Relaxed structures: amorphous As42Ge11Se47

A learned potential made each cell by melting and quenching, and set its density. DFT then relaxed only the atoms.

A cell of the glass (As34Ge9Se38), relaxed in r2SCAN-D3:
81
Lattice="13.4342 0 0 0 13.4342 0 0 0 13.4342" pbc="T T T"
Se 12.959 10.469 0.009
Se 7.013 5.843 0.481
Se 9.844 3.88 0.589
Ge 1.425 5.831 0.56
Se 3.341 4.329 0.788
Se 12.535 1.447 0.879
As 11.354 6.888 1.331
Se 6.431 12.824 1.315
Ge 3.116 7.633 1.529
As 5.338 10.698 1.473
Ge 5.712 7.401 1.829
As 12.955 4.99 2.068
As 8.298 4.799 2.224
Se 7.167 9.31 2.168
As 11.349 3.007 2.26
Se 5.652 2.745 2.654
Se 12.675 8.229 2.849
Ge 5.079 0.509 2.915
Se 2.95 12.928 2.906
As 9.628 6.746 3.072
Se 1.316 3.139 3.386
Se 2.64 9.366 3.529
As 9.142 1.331 3.633
As 4.311 11.111 3.734
As 9.086 12.283 3.67
Se 5.677 6.566 4.116
As 11.505 11.836 4.062
As 13.155 6.253 4.177
As 3.337 5.947 4.323
As 12.382 0.627 4.711
As 7.03 2.295 4.661
As 10.87 5.406 4.749
Se 5.912 0.195 5.137
As 10.459 1.821 5.628
As 3.219 8.165 5.578
Ge 1.747 3.158 5.656
As 8.577 11.599 6.008
Se 10.85 10.716 6.12
Se 3.626 4.559 6.237
Se 2.285 0.991 6.478
Se 7.978 5.102 6.517
As 9.714 6.8 6.491
Se 0.999 8.555 6.512
As 0.113 0.108 6.86
Ge 9.232 0.29 7.089
Se 13.432 3.955 7.102
Se 5.235 10.692 7.577
Se 7.466 1.824 7.759
As 9.113 3.589 8.049
As 12.501 1.989 8.085
Se 11.105 6.089 8.334
As 3.946 12.38 8.582
Ge 1.694 9.109 8.717
Se 6.96 7.5 8.902
As 9.768 9.639 9.026
Se 10.407 13.268 9.122
Se 3.479 7.661 9.248
Ge 5.336 9.132 9.372
Se 1.918 11.349 9.487
As 11.909 10.334 10.049
As 8.774 11.707 10.017
As 0.483 2.153 10.135
Se 13.287 8.333 10.088
Se 8.318 4.366 10.21
As 9.991 6.096 10.466
As 8.534 8.128 10.59
Se 4.376 3.301 10.689
Ge 4.95 12.373 10.836
Se 6.611 0.597 11.155
Se 12.156 3.472 11.156
Se 13.155 0.163 11.315
Se 5.723 10.2 11.454
Se 1.465 5.532 11.553
As 3.836 5.246 12.015
As 11.314 1.442 12.214
Se 3.266 13.338 12.172
As 10.977 9.783 12.275
Se 9.584 11.746 12.322
As 4.889 1.74 12.438
As 0.506 8.329 12.871
Se 2.72 9.131 13.09

A cell of the glass (As34Ge9Se38), relaxed in r2SCAN-D3:
81
Lattice="13.4342 0 0 0 13.4342 0 0 0 13.4342" pbc="T T T"
Se 9.746 7.216 0.097
As 12.066 4.667 0.16
Se 3.248 12.922 0.222
As 11.004 2.439 0.296
Se 13.12 13.007 0.302
As 2.812 8.917 0.441
As 5.246 5.478 0.484
As 6.67 8.374 0.766
Se 6.214 10.704 1.164
As 6.265 2.957 2.015
Se 1.593 5.38 2.081
Se 12.538 7.901 2.212
Se 6.183 0.521 2.433
Ge 3.955 5.553 2.545
As 8.429 3.669 2.949
As 2.775 8.881 2.948
Se 10.571 10.893 2.974
As 8.377 0.481 3.348
As 3.534 11.242 3.428
As 10.542 8.497 3.453
Se 4.576 3.557 3.697
Se 4.625 7.542 3.668
As 0.591 6.742 3.792
Se 1.188 11.758 3.874
Se 11.336 1.077 4.362
As 8.712 11.661 4.419
As 12.226 5.155 4.514
As 0.315 1.744 4.769
As 7.558 3.793 5.101
Se 7.689 0.968 5.623
As 11.818 8.84 5.554
Se 4.51 11.169 5.582
Ge 10.949 12.221 5.67
Se 0.143 3.807 5.996
Se 7.089 7.276 6.167
As 0.786 11.821 6.209
Ge 9.927 1.701 6.295
Se 9.607 4.009 6.422
Se 11.773 6.585 6.433
Se 1.721 8.688 6.424
Se 1.203 0.739 6.724
Se 3.477 5.312 6.802
Se 9.947 9.661 6.833
As 2.812 10.671 7.184
Ge 5.48 6.289 7.653
Se 10.748 0.311 7.907
As 8.632 7.951 7.958
Se 4.181 1.986 8.085
Ge 2.437 7.09 8.074
Se 6.843 4.684 8.755
Se 7.14 9.656 8.76
Se 6.54 13.086 8.77
Se 4.448 7.95 9.02
As 3.287 0.12 9.274
As 8.399 11.69 9.366
Se 12.41 8.44 9.617
Ge 5.098 3.424 9.74
Se 12.985 4.452 9.722
Ge 0.538 6.624 9.772
Se 1.688 1.227 10.731
Se 3.46 4.828 10.652
Se 1.105 10.897 10.71
Se 9.141 2.334 10.8
As 5.203 13.033 10.807
Se 4.672 10.661 10.939
As 10.952 10.956 11.078
As 11.361 1.572 11.416
As 12.822 9.516 11.744
Se 8.014 12.127 11.724
Se 5.836 2.546 11.814
As 0.45 4.235 11.975
As 10.367 5.466 12.013
Se 1.113 6.578 12.097
As 8.103 8.284 12.123
Ge 1.388 12.774 12.133
As 10.956 12.888 12.668
As 3.906 3.733 12.755
As 9.255 10.364 12.788
As 8.943 3.577 12.872
As 4.66 7.629 12.896
Ge 4.237 10.802 13.272

A cell of the glass (As34Ge9Se38), relaxed in r2SCAN-D3:
81
Lattice="13.4342 0 0 0 13.4342 0 0 0 13.4342" pbc="T T T"
Se 4.905 4.498 0.183
As 12.891 5.204 0.286
Se 11.432 12.869 0.316
As 2.706 5.36 0.531
Se 3.84 12.651 0.506
As 1.573 11.94 0.568
Se 9.945 9.38 0.692
Ge 7.595 8.837 0.822
Se 1.415 2.076 1.248
As 3.758 1.533 1.279
Se 7.284 2.143 1.705
Se 7.986 11.993 2.009
Se 12.484 3.984 2.27
Ge 10.22 12.734 2.322
Ge 10.42 8.936 2.934
As 3.81 10.295 2.883
As 1.447 10.943 2.904
Se 5.43 6.998 3.148
As 6.77 0.251 3.151
Se 12.259 7.498 3.217
As 6.727 9.02 3.157
As 10.908 5.507 3.3
As 3.209 7.922 3.367
Se 10.351 1.246 3.664
Se 11.416 11.072 3.74
Se 1.778 13.073 3.994
Se 8.672 8.132 4.285
As 8.307 1.172 4.924
Se 0.746 5.284 5.173
As 4.288 10.562 5.303
As 11.859 4.645 5.515
Se 5.428 3.727 5.683
As 3.101 8.455 5.818
Se 0.791 9.13 5.815
As 10.825 12.179 6.006
As 2.688 12.294 6.09
As 8.425 12.47 6.169
Se 4.749 0.177 6.348
Ge 0.23 6.997 6.735
As 6.705 5.386 6.87
Se 11.325 6.562 6.9
As 9.764 2.622 7.254
Se 10.975 10.157 7.316
As 3.12 5.455 7.364
Ge 4.64 2.352 7.468
As 5.564 8.336 7.602
Se 7.926 8.488 7.953
As 9.049 0.566 8.249
Ge 7.925 3.736 8.247
Se 2.629 3.253 8.308
As 11.412 0.057 8.744
As 5.167 6.126 8.696
Se 1.489 6.603 8.718
Ge 5.48 12.106 8.819
Se 4.391 9.884 9.036
Se 0.965 10.942 9.149
Se 6.226 2.296 9.215
As 1.505 13.295 9.254
Ge 10.937 11.224 9.504
Se 12.348 3.553 9.816
Se 3.765 13.307 10.14
As 8.681 8.585 10.234
Se 8.467 4.925 10.299
As 10.863 5.327 10.461
Se 8.815 10.99 10.57
Ge 11.786 1.432 10.771
As 12.87 10.742 10.973
Se 12.791 8.372 11.073
Se 0.521 0.547 11.386
As 6.439 8.178 11.353
Se 8.451 1.23 11.647
Se 2.488 6.776 12.001
As 4.525 2.388 12.505
As 1.292 3.64 12.841
Se 10.677 4.778 12.806
Se 6.298 10.143 12.764
Se 2.472 9.986 12.892
As 10.445 1.615 12.96
As 0.865 8.207 13.028
Se 7.368 6.796 13.122
As 6.564 0.983 13.2

A cell of the glass (As34Ge9Se38), relaxed in r2SCAN-D3:
81
Lattice="13.4342 0 0 0 13.4342 0 0 0 13.4342" pbc="T T T"
Se 7.477 2.873 0.024
Se 1.015 9.598 0.11
Se 12.004 12.434 0.396
As 6.662 9.223 0.744
As 5.821 6.854 0.763
As 12.914 7.736 0.807
Se 0.175 3.416 0.881
As 2.473 3.643 1.552
Se 4.85 10.595 1.601
As 9.624 7.504 1.712
As 0.262 11.341 1.668
Ge 2.671 6.129 1.798
As 11.394 9.325 1.899
As 6.579 2.974 2.255
Se 8.149 12.778 2.268
Se 10.338 2.543 2.69
As 0.593 6.967 2.844
Se 7.855 8.798 2.808
As 4.487 0.385 2.912
Se 0.839 0.651 3.325
As 8.314 1.434 3.344
As 6.023 11.863 3.29
Se 7.358 4.874 3.44
Se 4.378 6.756 3.387
Se 1.461 9.082 3.58
Se 10.701 6.555 3.66
As 2.597 12.463 3.813
Ge 9.647 4.458 3.978
As 3.223 8.216 4.931
Se 13.038 3.823 5.116
As 4.861 1.296 5.258
Ge 1.104 1.982 5.283
As 3.239 3.193 5.258
Se 10.932 0.236 5.514
As 8.706 0.962 5.893
Se 1.856 6.532 5.928
Se 7.675 12.272 5.895
Se 3.438 12.951 6.053
Se 9.591 4.24 6.366
Se 5.774 6.234 6.796
Ge 11.75 3.388 7.036
Se 0.591 0.665 7.242
Ge 3.529 5.85 7.46
As 11.719 1.007 7.664
Se 3.103 3.514 7.658
Se 5.265 10.6 7.858
Se 8.686 8.775 8.097
Ge 6.724 12.439 8.098
As 12.765 8.514 8.374
Ge 10.519 7.126 8.597
Se 5.513 0.961 8.686
As 7.177 2.75 8.679
Se 11.912 10.766 8.663
Se 12.739 4.555 8.907
As 6.731 6.221 8.998
Se 3.043 7.396 9.189
Se 2.047 11.26 9.69
Se 8.476 12.18 9.668
Ge 5.903 9.788 9.993
Se 5.841 4.188 10.061
As 8.373 9.839 10.171
Se 8.81 2.034 10.327
As 13.213 11.827 10.345
As 5.077 7.488 10.439
Se 1.744 1.424 10.596
As 12.99 7.714 10.67
As 11.978 3.282 10.83
As 9.657 4.347 10.82
As 2.143 3.737 11.027
Se 10.645 7.217 11.139
Se 5.334 11.597 11.476
Ge 12.724 9.886 11.797
As 2.985 11.445 11.913
As 0.135 4.68 12.245
Se 7.486 6.546 12.414
As 2.379 0.426 12.701
Se 4.557 1.409 12.731
As 3.823 3.678 12.889
As 8.967 4.748 13.233
Se 3.59 7.056 13.189
As 10.731 10.455 13.222

A cell of the glass (As34Ge9Se38), relaxed in r2SCAN-D3:
81
Lattice="13.4342 0 0 0 13.4342 0 0 0 13.4342" pbc="T T T"
As 6.356 12.333 0.088
As 3.965 11.671 0.178
Se 4.834 5.041 0.443
Ge 4.632 9.304 0.378
As 8.577 6.494 0.484
Se 12.261 5.187 1.006
Se 2.682 8.161 0.992
As 12.202 10.6 0.956
Ge 9.979 4.519 1.072
Ge 6.653 5.689 1.825
As 6.555 9.268 1.952
Se 8.821 13.27 2.159
As 10.195 9.914 2.259
Se 0.086 12.143 2.281
As 6.42 13.189 2.377
As 12.169 0.643 2.587
Se 2.505 1.658 2.578
Se 3.62 11.662 2.554
As 10.979 7.615 2.829
Se 7.079 3.666 3.045
As 9.42 3.229 3.123
Ge 3.532 7.42 3.067
Se 13.258 8.385 3.172
As 0.369 2.423 3.347
As 5.957 7.435 3.458
As 5.778 11.071 3.475
Se 2.324 5.518 3.765
Ge 9.165 13.325 4.497
Se 10.611 4.683 4.652
Se 2.546 8.908 4.721
As 10.792 10.266 4.651
As 3.21 1.09 4.827
Se 11.439 0.375 4.868
As 0.882 7.095 4.914
Se 10.015 7.992 4.985
Se 8.694 11.217 5.433
Se 4.432 3.048 5.465
Se 7.663 1.374 5.593
As 0.852 1.633 5.685
Se 1.017 3.877 6.548
As 4.319 9.992 6.564
Ge 9.695 4.254 6.82
Se 7.347 4.558 6.839
Se 2.49 11.544 6.926
Se 7.221 8.244 7.142
As 3.188 3.339 7.487
As 8.681 0.806 7.721
Se 12.702 11.805 7.713
Se 10.551 2.304 7.874
Se 6.082 11.524 7.898
As 4.303 5.54 8.129
Se 2.357 6.945 8.082
Se 10.24 6.077 8.209
As 7.815 6.319 8.442
As 13.339 9.518 8.361
As 9.911 10.009 8.538
As 3.78 8.779 8.67
Se 7.076 1.914 9.137
Ge 7.43 9.719 9.145
As 2.043 10.555 9.085
As 10.91 12.217 9.227
Se 0.419 1.259 9.327
Se 3.98 0.668 9.366
As 1.391 3.353 10.068
As 5.203 12.207 10.067
Se 4.447 4.705 10.406
Se 10.365 8.726 10.52
As 7.318 0.053 10.615
As 12.652 9.312 10.729
As 2.062 0.216 10.757
Se 13.037 4.722 10.763
As 12.418 11.773 11.083
Se 5.408 8.49 11.708
Se 7.948 5.593 11.795
Ge 5.633 6.125 11.931
As 2.249 2.303 12.159
Se 6.275 1.075 12.513
Ge 12.295 3.575 12.699
Se 10.035 2.876 12.764
Se 10.837 11.87 12.888
Se 0.146 1.647 13.131

A cell of the glass (As34Ge9Se38), relaxed in r2SCAN-D3:
81
Lattice="13.4342 0 0 0 13.4342 0 0 0 13.4342" pbc="T T T"
As 13.318 8.865 0.117
Se 12.562 3.151 0.328
As 11.005 7.969 0.298
As 1.689 0.893 0.36
As 5.28 5.189 0.835
Se 3.423 12.702 0.831
Se 6.354 3.078 0.907
Se 13.338 12.812 0.949
Se 9.168 0.987 1.051
Ge 11.612 1.081 1.093
As 1.824 5.46 1.536
As 9.054 5.264 1.873
Se 7.119 6.612 2.012
As 0.314 3.635 2.364
Se 0.409 8.978 2.503
Se 10.758 10.875 2.663
As 4.227 0.333 2.828
As 6.524 12.646 2.778
As 3.881 4.959 2.877
Se 12.096 5.15 3.248
Ge 9.223 1.678 3.324
Se 3.855 7.343 3.297
As 1.437 7.023 3.419
Se 11.533 1.254 3.603
Se 8.454 3.883 3.774
As 8.718 10.199 3.768
As 9.26 7.772 4.088
Se 5.599 10.831 4.064
As 3.445 11.936 4.299
Se 7.601 0.428 4.586
As 11.9 10.769 4.771
As 11.4 8.386 5.296
Se 1.213 3.552 5.544
Ge 12.673 4.879 5.501
As 9.685 11.136 5.869
Se 3.879 13.413 6.14
Se 8.166 7.677 6.225
As 13.307 7.14 6.313
Se 10.892 3.942 6.752
As 9.929 9.021 7.218
Se 4.138 9.692 7.229
Se 2.934 6.489 7.314
Ge 1.974 4.288 7.674
Se 3.944 2.976 7.79
Ge 3.495 11.874 7.904
Se 0.426 9.87 7.962
Ge 2.411 8.568 8.421
As 1.094 12.137 8.354
Se 8.253 0.681 8.625
Se 12.433 7.01 8.559
Se 7.582 10.5 8.578
As 7.537 3.946 8.688
Ge 11.919 4.702 8.734
As 11.133 11.523 9.204
Se 0.481 3.568 9.378
Se 4.911 12.769 9.534
As 5.183 4.022 9.594
Se 5.773 7.554 9.706
Ge 8.859 12.128 9.795
As 8.668 5.8 9.928
As 12.21 0.21 9.979
As 7.962 2.246 10.412
Ge 6.591 9.634 10.535
Se 10.531 4.39 10.604
As 3.169 5.268 10.804
Se 2.386 8.622 10.791
As 0.71 12.303 10.843
Se 5.556 2.254 11.057
Se 11.499 10.457 11.347
As 4.801 11.217 11.344
Se 1.888 0.898 11.384
As 10.114 8.495 11.458
As 4.32 7.334 11.584
Se 10.933 0.936 11.808
Se 7.758 5.893 12.17
As 8.649 11.836 12.26
As 8.058 9.475 12.478
Se 3.18 3.907 12.626
Se 6.367 12.524 12.65
Se 12.828 6.59 13.045
As 8.427 3.82 13.336
